Relaxed structures: InP/In0.5Ga0.5As0.8125P0.0625Sb0.125 on InP(001)

Each layer is strained to the substrate's lattice, and an alloy is one quasirandom cell.

Bulk In0.5Ga0.5As0.8125P0.0625Sb0.125, strained in its (001) plane (13 As, 8 Ga, 8 In, 1 P and 2 Sb atoms), relaxed in r2SCAN+rVV10:
32
Lattice="8.3226 0 0 0 8.3226 0 0 0 11.8684" pbc="T T T"
In 0.05 8.227 0.648
In 0.055 4.226 0.676
Ga 4.111 4.184 0.681
In 4.13 8.29 0.666
As 6.129 4.149 2.068
As 6.248 0.026 2.178
As 2.204 4.26 2.192
As 2.096 8.227 2.304
In 2.111 2.131 3.733
In 6.195 2.124 3.75
Ga 2.198 6.196 3.669
In 6.096 6.218 3.664
Sb 0.089 6.138 5.157
As 0.004 2.223 5.275
As 4.035 6.228 5.285
As 4.136 2.09 5.397
In 0.13 0.072 6.721
Ga 4.119 4.194 6.744
Ga 4.04 8.285 6.688
Ga 0.028 4.129 6.798
As 6.234 4.251 8.096
As 2.083 4.151 8.194
Sb 6.146 8.233 8.199
As 2.193 0.002 8.308
Ga 2.129 2.117 9.621
Ga 2.069 6.196 9.629
In 6.204 2.203 9.707
Ga 6.271 6.119 9.687
P 0.022 6.206 10.931
As 0.132 2.081 11.048
As 4.154 6.116 11.032
As 4.032 2.194 11.151

A superlattice of the two layers (20 As, 10 Ga, 38 In, 25 P and 3 Sb atoms), relaxed in r2SCAN:
96
Lattice="8.3226 0 0 0 8.3226 0 0 0 35.4588" pbc="T T T"
In 4.145 4.167 0.745
In 0.004 0.048 0.799
In 0.006 4.1 0.843
In 4.148 8.31 0.752
P 6.212 4.158 2.241
P 6.225 8.319 2.232
P 2.09 0.012 2.253
P 2.101 4.144 2.267
In 2.098 2.074 3.737
In 6.216 2.075 3.706
In 2.078 6.243 3.706
In 6.236 6.242 3.705
P 4.165 2.077 5.202
P 8.311 2.079 5.16
P 4.158 6.241 5.173
P 8.318 6.24 5.164
In 8.318 0 6.626
In 4.16 4.168 6.646
In 8.317 4.159 6.628
In 4.16 8.313 6.646
P 2.071 4.163 8.1
P 6.245 4.164 8.102
P 2.072 8.32 8.094
P 6.245 8.32 8.097
In 2.074 2.078 9.557
In 6.245 2.077 9.557
In 2.073 6.245 9.563
In 6.245 6.245 9.563
P 4.16 2.079 11.011
P 8.321 2.071 11.027
P 4.161 6.247 11.018
P 8.319 6.255 11.031
In 4.163 0.005 12.481
In 8.32 0.002 12.513
In 4.165 4.159 12.47
In 8.318 4.163 12.47
P 2.079 4.167 13.918
P 6.243 4.158 13.934
P 2.096 0.002 13.96
P 6.226 0.011 13.969
In 2.086 2.104 15.393
In 6.237 2.1 15.429
In 2.099 6.227 15.402
In 6.225 6.231 15.402
P 0 6.249 16.834
P 0.017 2.079 16.867
P 4.143 2.181 16.887
P 4.163 6.16 16.899
Ga 4.158 4.161 18.208
In 4.145 0.018 18.267
In 0.009 4.181 18.303
In 0.028 8.308 18.318
As 6.103 4.145 19.687
As 2.227 4.23 19.716
As 6.224 0.044 19.816
As 2.113 8.261 19.896
Ga 2.209 6.183 21.192
In 2.129 2.152 21.32
In 6.092 6.22 21.257
In 6.178 2.135 21.367
Sb 0.109 6.134 22.7
As 0.012 2.229 22.842
As 4.018 6.225 22.844
As 4.129 2.096 22.996
Ga 4.03 8.277 24.248
In 0.133 0.069 24.268
Ga 0.034 4.136 24.349
Ga 4.117 4.204 24.307
As 6.238 4.254 25.635
As 2.083 4.156 25.74
Sb 6.145 8.225 25.741
As 2.189 0.001 25.859
Ga 2.131 2.122 27.155
In 6.207 2.203 27.239
Ga 6.273 6.11 27.224
Ga 2.07 6.193 27.163
P 0.026 6.199 28.449
As 0.138 2.087 28.57
As 4.152 6.103 28.56
As 4.031 2.206 28.68
In 0.055 8.222 30.009
In 4.131 8.289 30.027
In 0.07 4.23 30.062
Ga 4.099 4.187 30.096
As 6.149 4.145 31.435
As 6.254 0.016 31.511
As 2.185 4.261 31.622
As 2.097 8.213 31.652
In 6.127 6.222 33.004
In 2.086 2.083 33.106
In 6.238 2.103 33.078
Ga 2.188 6.231 33.074
Sb 0.07 6.212 34.563
As 4.081 6.242 34.605
As 4.171 2.074 34.66
As 8.314 2.094 34.657
